Relaxed surfaces of Ti3C2N (Immm)

Miller indices refer to the conventional cell with roughly a = 3.0 Å, b = 4.3 Å, c = 9.1 Å. A slab's termination, or an adsorbate's site, needn't be the most stable one. Unless it was free, the lattice is the bulk crystal's, which may come from another functional.

A (010) slab (8 C, 4 N and 12 Ti atoms), relaxed in RPBE:
24
Lattice="3.0606 0 0 0 9.1922 0 0 0 21.1892" pbc="T T F"
C 1.53 1.546 7.307
N 1.53 4.596 7.344
C 1.53 7.646 7.307
Ti 0 3.069 7.45
Ti 0 6.123 7.45
Ti 0 0 7.457
N 0 0 9.478
Ti 1.53 1.544 9.531
C 0 3.061 9.5
Ti 1.53 4.596 9.545
C 0 6.131 9.5
Ti 1.53 7.648 9.531
Ti 0 0 11.644
C 1.53 1.535 11.689
Ti 0 3.052 11.659
N 1.53 4.596 11.711
Ti 0 6.14 11.659
C 1.53 7.657 11.689
Ti 1.53 1.527 13.739
Ti 1.53 4.596 13.732
Ti 1.53 7.666 13.739
N 0 0 13.845
C 0 3.05 13.882
C 0 6.142 13.882

A (010) slab with Cl added as an adsorbate (16 C, 1 Cl, 8 N and 24 Ti atoms), relaxed in RPBE with the first 24 atoms held:
49
Lattice="6.1213 0 0 0 9.1922 0 0 0 21.1892" pbc="T T F"
C 1.53 1.546 6.057
C 4.591 1.546 6.057
N 1.53 4.596 6.094
N 4.591 4.596 6.094
C 1.53 7.646 6.057
C 4.591 7.646 6.057
Ti 0 0 6.207
Ti 3.061 0 6.207
Ti 0 3.069 6.2
Ti 3.061 3.069 6.2
Ti 0 6.123 6.2
Ti 3.061 6.123 6.2
N 0 0 8.228
N 3.061 0 8.228
Ti 1.53 1.544 8.281
Ti 4.591 1.544 8.281
C 0 3.061 8.25
C 3.061 3.061 8.25
Ti 1.53 4.596 8.295
Ti 4.591 4.596 8.295
C 0 6.131 8.25
C 3.061 6.131 8.25
Ti 1.53 7.648 8.281
Ti 4.591 7.648 8.281
Ti 3.072 0.015 10.42
Ti 6.11 0.015 10.42
C 1.53 1.537 10.445
C 4.591 1.535 10.446
Ti 3.077 3.039 10.423
Ti 6.105 3.039 10.423
Ti 3.062 6.138 10.406
Ti 6.12 6.138 10.406
C 1.53 7.656 10.429
C 4.591 7.66 10.441
N 1.53 4.599 10.451
N 4.591 4.593 10.459
Ti 1.53 1.524 12.5
Ti 1.53 4.596 12.474
Ti 4.591 4.607 12.49
Ti 1.53 7.672 12.48
Ti 4.591 7.67 12.499
N 0.024 9.175 12.545
N 3.036 9.175 12.545
C 0.009 3.068 12.616
C 3.051 3.068 12.616
C 3.063 6.143 12.618
C 6.119 6.143 12.618
Ti 4.591 1.544 12.74
Cl 4.591 1.276 15.075

A (010) slab with Cl added as an adsorbate (16 C, 1 Cl, 8 N and 24 Ti atoms), relaxed in RPBE with the first 24 atoms held:
49
Lattice="6.1213 0 0 0 9.1922 0 0 0 21.1892" pbc="T T F"
C 1.53 1.546 6.057
C 4.591 1.546 6.057
N 1.53 4.596 6.094
N 4.591 4.596 6.094
C 1.53 7.646 6.057
C 4.591 7.646 6.057
Ti 0 0 6.207
Ti 3.061 0 6.207
Ti 0 3.069 6.2
Ti 3.061 3.069 6.2
Ti 0 6.123 6.2
Ti 3.061 6.123 6.2
N 0 0 8.228
N 3.061 0 8.228
Ti 1.53 1.544 8.281
Ti 4.591 1.544 8.281
C 0 3.061 8.25
C 3.061 3.061 8.25
Ti 1.53 4.596 8.295
Ti 4.591 4.596 8.295
C 0 6.131 8.25
C 3.061 6.131 8.25
Ti 1.53 7.648 8.281
Ti 4.591 7.648 8.281
Ti 0.012 0 10.416
Ti 3.048 0 10.416
C 4.591 1.544 10.424
Ti 0.011 3.051 10.416
Ti 3.049 3.051 10.416
Ti 0.011 6.141 10.416
Ti 3.049 6.141 10.416
C 4.591 7.648 10.424
C 1.53 1.537 10.461
N 1.53 4.596 10.469
N 4.591 4.596 10.465
C 1.53 7.656 10.461
N 3.135 0 12.467
N 6.047 0 12.467
Ti 4.591 1.514 12.473
Ti 1.53 4.596 12.505
Ti 4.591 4.596 12.48
Ti 4.591 7.678 12.473
Ti 1.53 1.509 12.617
C 0.006 3.047 12.637
C 3.054 3.047 12.637
C 0.006 6.145 12.637
C 3.054 6.145 12.637
Ti 1.53 7.683 12.617
Cl 1.53 0 14.853

A (010) slab with OH added as an adsorbate (16 C, 1 H, 8 N, 1 O and 24 Ti atoms), relaxed in RPBE with the first 24 atoms held:
50
Lattice="6.1213 0 0 0 9.1922 0 0 0 21.1892" pbc="T T F"
C 1.53 1.546 6.057
C 4.591 1.546 6.057
N 1.53 4.596 6.094
N 4.591 4.596 6.094
C 1.53 7.646 6.057
C 4.591 7.646 6.057
Ti 0 0 6.207
Ti 3.061 0 6.207
Ti 0 3.069 6.2
Ti 3.061 3.069 6.2
Ti 0 6.123 6.2
Ti 3.061 6.123 6.2
N 0 0 8.228
N 3.061 0 8.228
Ti 1.53 1.544 8.281
Ti 4.591 1.544 8.281
C 0 3.061 8.25
C 3.061 3.061 8.25
Ti 1.53 4.596 8.295
Ti 4.591 4.596 8.295
C 0 6.131 8.25
C 3.061 6.131 8.25
Ti 1.53 7.648 8.281
Ti 4.591 7.648 8.281
Ti 0.014 0.016 10.418
Ti 3.046 0.017 10.415
C 1.531 1.532 10.434
C 4.592 1.536 10.446
Ti 0.024 3.031 10.426
Ti 3.042 3.035 10.425
N 4.593 4.599 10.45
Ti 0.002 6.139 10.405
Ti 3.061 6.14 10.404
C 1.531 7.661 10.439
C 4.591 7.657 10.431
N 1.531 4.59 10.461
Ti 4.592 1.525 12.495
Ti 1.535 4.607 12.482
Ti 4.593 4.593 12.472
Ti 1.532 7.666 12.491
Ti 4.594 7.672 12.481
C 3.081 3.077 12.619
C 6.115 3.068 12.635
C 0.005 6.143 12.62
C 3.061 6.143 12.619
N 3.08 9.178 12.573
N 6.101 9.17 12.561
Ti 1.533 1.535 12.832
O 1.547 1.379 14.71
H 1.162 2.045 15.298

A (010) slab with OH added as an adsorbate (16 C, 1 H, 8 N, 1 O and 24 Ti atoms), relaxed in RPBE with the first 24 atoms held:
50
Lattice="6.1213 0 0 0 9.1922 0 0 0 21.1892" pbc="T T F"
C 1.53 1.546 6.057
C 4.591 1.546 6.057
N 1.53 4.596 6.094
N 4.591 4.596 6.094
C 1.53 7.646 6.057
C 4.591 7.646 6.057
Ti 0 0 6.207
Ti 3.061 0 6.207
Ti 0 3.069 6.2
Ti 3.061 3.069 6.2
Ti 0 6.123 6.2
Ti 3.061 6.123 6.2
N 0 0 8.228
N 3.061 0 8.228
Ti 1.53 1.544 8.281
Ti 4.591 1.544 8.281
C 0 3.061 8.25
C 3.061 3.061 8.25
Ti 1.53 4.596 8.295
Ti 4.591 4.596 8.295
C 0 6.131 8.25
C 3.061 6.131 8.25
Ti 1.53 7.648 8.281
Ti 4.591 7.648 8.281
Ti 0.013 0 10.414
Ti 3.045 0 10.409
C 4.591 1.546 10.416
Ti 0.015 3.051 10.417
Ti 3.047 3.052 10.416
Ti 0.015 6.142 10.417
Ti 3.047 6.14 10.416
C 4.591 7.646 10.416
C 1.53 1.534 10.466
N 1.53 4.596 10.472
N 4.592 4.596 10.467
C 1.53 7.658 10.466
N 3.161 0 12.441
N 6.007 0 12.459
Ti 4.589 1.516 12.455
Ti 1.531 4.596 12.51
Ti 4.591 4.596 12.479
Ti 4.589 7.676 12.455
Ti 1.538 1.479 12.642
C 0.011 3.041 12.65
C 3.052 3.043 12.643
C 3.052 6.149 12.643
C 0.011 6.152 12.65
Ti 1.538 7.713 12.642
O 1.601 0 14.322
H 0.761 0 14.812

A (103) slab (8 C, 4 N and 12 Ti atoms), relaxed in RPBE:
24
Lattice="4.3261 0 0 -2.1631 6.4962 0 0 0 21.207" pbc="T T F"
C 0 0.011 7.315
C 2.163 2.17 7.314
N 0 4.33 7.354
Ti 0 6.487 7.445
Ti 0 2.176 7.472
Ti 2.163 4.333 7.454
C 2.163 0.007 9.509
N 0 2.169 9.492
Ti 2.163 2.167 9.539
Ti 0 4.346 9.547
C 2.163 4.335 9.5
Ti 2.163 6.493 9.545
N 0 0.009 11.715
Ti 2.163 0.01 11.668
Ti 0 2.18 11.662
C 2.163 2.171 11.698
C 0 4.339 11.707
Ti 2.163 4.327 11.66
Ti 0 0.002 13.735
Ti 2.163 2.186 13.762
Ti 0 4.34 13.753
C 2.163 0.007 13.893
C 0 2.166 13.892
N 2.163 4.343 13.853

A (103) slab with Cl added as an adsorbate (16 C, 1 Cl, 8 N and 24 Ti atoms), relaxed in RPBE with the first 24 atoms held:
49
Lattice="2.1631 6.4962 0 -8.6522 0 0 0 0 21.207" pbc="T T F"
C -4.326 0.011 6.065
C 0 0.011 6.065
C -6.489 2.17 6.064
C -2.163 2.17 6.064
N -4.326 4.33 6.104
N 0 4.33 6.104
Ti -4.326 2.176 6.222
Ti 0 2.176 6.222
Ti -6.489 4.333 6.204
Ti -2.163 4.333 6.204
Ti -4.326 6.487 6.195
Ti 0 6.487 6.195
N -4.326 2.169 8.242
N 0 2.169 8.242
C -6.489 0.007 8.259
C -2.163 0.007 8.259
Ti -6.489 2.167 8.289
Ti -2.163 2.167 8.289
C -6.489 4.335 8.25
Ti -4.326 4.346 8.297
C -2.163 4.335 8.25
Ti 0 4.346 8.297
Ti -6.489 6.493 8.295
Ti -2.163 6.493 8.295
Ti -2.166 0.009 10.411
C -6.488 2.175 10.442
Ti -4.328 2.206 10.43
C -2.164 2.174 10.446
Ti 0.002 2.181 10.408
Ti -6.472 4.328 10.42
Ti -2.18 4.327 10.421
C 0 4.338 10.447
Ti -4.323 6.481 10.428
N -4.327 0.003 10.457
N 0.001 0.005 10.462
C -4.326 4.336 10.462
Ti -4.322 0.009 12.485
Ti -6.494 2.179 12.514
Ti -2.158 2.188 12.517
Ti 0 4.34 12.498
Ti 2.159 6.494 12.488
C -6.49 0.032 12.611
C -2.161 0.01 12.625
C -4.325 2.137 12.603
C -0.001 2.163 12.622
N -6.512 4.347 12.583
N -2.14 4.34 12.584
Ti -4.325 4.344 12.743
Cl -4.325 4.319 15.094

A (103) slab with Cl added as an adsorbate (16 C, 1 Cl, 8 N and 24 Ti atoms), relaxed in RPBE with the first 24 atoms held:
49
Lattice="2.1631 6.4962 0 -8.6522 0 0 0 0 21.207" pbc="T T F"
C -4.326 0.011 6.065
C 0 0.011 6.065
C -6.489 2.17 6.064
C -2.163 2.17 6.064
N -4.326 4.33 6.104
N 0 4.33 6.104
Ti -4.326 2.176 6.222
Ti 0 2.176 6.222
Ti -6.489 4.333 6.204
Ti -2.163 4.333 6.204
Ti -4.326 6.487 6.195
Ti 0 6.487 6.195
N -4.326 2.169 8.242
N 0 2.169 8.242
C -6.489 0.007 8.259
C -2.163 0.007 8.259
Ti -6.489 2.167 8.289
Ti -2.163 2.167 8.289
C -6.489 4.335 8.25
Ti -4.326 4.346 8.297
C -2.163 4.335 8.25
Ti 0 4.346 8.297
Ti -6.489 6.493 8.295
Ti -2.163 6.493 8.295
Ti -6.443 0.011 10.43
N -4.326 0.009 10.443
Ti -2.207 0.01 10.43
C -6.485 2.17 10.449
Ti -4.325 2.157 10.433
C -2.167 2.171 10.447
Ti -0.001 2.179 10.408
Ti -6.486 4.331 10.404
Ti -2.165 4.351 10.424
N 0 0.009 10.455
C -4.323 4.339 10.458
C -0.003 4.341 10.458
Ti 0 0.001 12.471
Ti -6.494 2.19 12.517
Ti -2.157 2.197 12.515
Ti -4.329 4.334 12.507
Ti 0.002 4.342 12.506
C -6.508 0.013 12.62
C -2.143 0.011 12.619
C -4.326 2.181 12.63
C 0 2.167 12.62
N -6.49 4.344 12.591
N -2.162 4.326 12.584
Ti -4.326 0.002 12.836
Cl -2.149 6.377 15.15

A (103) slab (16 C, 8 N and 24 Ti atoms), relaxed in RPBE with the first 24 atoms held:
48
Lattice="2.1631 6.4962 0 -8.6522 0 0 0 0 21.207" pbc="T T F"
C -4.326 0.011 6.065
C 0 0.011 6.065
C -6.489 2.17 6.064
C -2.163 2.17 6.064
N -4.326 4.33 6.104
N 0 4.33 6.104
Ti -4.326 2.176 6.222
Ti 0 2.176 6.222
Ti -6.489 4.333 6.204
Ti -2.163 4.333 6.204
Ti -4.326 6.487 6.195
Ti 0 6.487 6.195
N -4.326 2.169 8.242
N 0 2.169 8.242
C -6.489 0.007 8.259
C -2.163 0.007 8.259
Ti -6.489 2.167 8.289
Ti -2.163 2.167 8.289
C -6.489 4.335 8.25
Ti -4.326 4.346 8.297
C -2.163 4.335 8.25
Ti 0 4.346 8.297
Ti -6.489 6.493 8.295
Ti -2.163 6.493 8.295
Ti -6.488 0.009 10.413
Ti -2.164 0.009 10.413
C -6.489 2.17 10.449
Ti -4.326 2.18 10.409
C -2.163 2.17 10.449
Ti 0 2.181 10.409
Ti -6.489 4.327 10.406
Ti -2.163 4.327 10.406
N -4.326 0.008 10.465
N 0 0.008 10.465
C -4.326 4.339 10.457
C 0 4.339 10.458
Ti -4.326 0.001 12.485
Ti -6.489 2.188 12.512
Ti -2.163 2.187 12.513
Ti -4.325 4.34 12.502
Ti -0.001 4.34 12.502
Ti 2.163 6.494 12.484
C -6.489 0.007 12.643
C -2.163 0.007 12.643
C -4.326 2.165 12.64
C 0 2.166 12.639
N -6.489 4.343 12.604
N -2.163 4.342 12.605

A (103) slab with OH added as an adsorbate (16 C, 1 H, 8 N, 1 O and 24 Ti atoms), relaxed in RPBE with the first 24 atoms held:
50
Lattice="2.1631 6.4962 0 -8.6522 0 0 0 0 21.207" pbc="T T F"
C -4.326 0.011 6.065
C 0 0.011 6.065
C -6.489 2.17 6.064
C -2.163 2.17 6.064
N -4.326 4.33 6.104
N 0 4.33 6.104
Ti -4.326 2.176 6.222
Ti 0 2.176 6.222
Ti -6.489 4.333 6.204
Ti -2.163 4.333 6.204
Ti -4.326 6.487 6.195
Ti 0 6.487 6.195
N -4.326 2.169 8.242
N 0 2.169 8.242
C -6.489 0.007 8.259
C -2.163 0.007 8.259
Ti -6.489 2.167 8.289
Ti -2.163 2.167 8.289
C -6.489 4.335 8.25
Ti -4.326 4.346 8.297
C -2.163 4.335 8.25
Ti 0 4.346 8.297
Ti -6.489 6.493 8.295
Ti -2.163 6.493 8.295
Ti -6.494 0.008 10.409
C -6.492 2.175 10.447
Ti -4.323 2.18 10.405
C -2.161 2.175 10.445
Ti -0.003 2.215 10.434
Ti -6.512 4.327 10.421
C -4.326 4.338 10.446
Ti -2.141 4.33 10.42
Ti 0.004 6.474 10.429
N -4.324 0.004 10.462
N -0.002 0.003 10.459
C 0 4.334 10.451
Ti -8.647 0.008 12.481
Ti -6.482 2.188 12.51
Ti -2.171 2.178 12.508
Ti -4.327 4.34 12.495
Ti -2.168 6.49 12.482
C -6.487 0.01 12.625
C -2.165 0.026 12.629
C 0 2.134 12.631
C -4.327 2.162 12.624
N -6.46 4.341 12.593
N -2.193 4.348 12.592
Ti 0.001 4.345 12.846
O -0.002 4.31 14.729
H -0.021 3.488 15.24

A (103) slab with OH added as an adsorbate (16 C, 1 H, 8 N, 1 O and 24 Ti atoms), relaxed in RPBE with the first 24 atoms held:
50
Lattice="2.1631 6.4962 0 -8.6522 0 0 0 0 21.207" pbc="T T F"
C -4.326 0.011 6.065
C 0 0.011 6.065
C -6.489 2.17 6.064
C -2.163 2.17 6.064
N -4.326 4.33 6.104
N 0 4.33 6.104
Ti -4.326 2.176 6.222
Ti 0 2.176 6.222
Ti -6.489 4.333 6.204
Ti -2.163 4.333 6.204
Ti -4.326 6.487 6.195
Ti 0 6.487 6.195
N -4.326 2.169 8.242
N 0 2.169 8.242
C -6.489 0.007 8.259
C -2.163 0.007 8.259
Ti -6.489 2.167 8.289
Ti -2.163 2.167 8.289
C -6.489 4.335 8.25
Ti -4.326 4.346 8.297
C -2.163 4.335 8.25
Ti 0 4.346 8.297
Ti -6.489 6.493 8.295
Ti -2.163 6.493 8.295
Ti -6.488 0.009 10.431
Ti -2.162 0.008 10.393
Ti -4.34 2.187 10.445
C -2.153 2.171 10.432
Ti 0.019 2.186 10.42
Ti -6.483 4.324 10.425
Ti -2.181 4.321 10.41
C -0.008 4.342 10.442
N 0.005 0.023 10.453
C -6.483 2.176 10.472
C -4.333 4.336 10.486
N -2.167 6.491 10.451
Ti -0.004 0.017 12.472
C -4.234 2.069 12.528
Ti -2.149 2.174 12.493
N -6.566 4.425 12.476
Ti 0.001 4.362 12.482
Ti -2.152 6.473 12.47
C -2.156 0.007 12.625
C 0.031 2.175 12.63
Ti -4.37 4.323 12.632
N -2.174 4.329 12.616
C -6.491 -0.001 12.673
Ti -6.457 2.218 12.662
O -5.455 3.276 14.329
H -4.849 2.654 14.767
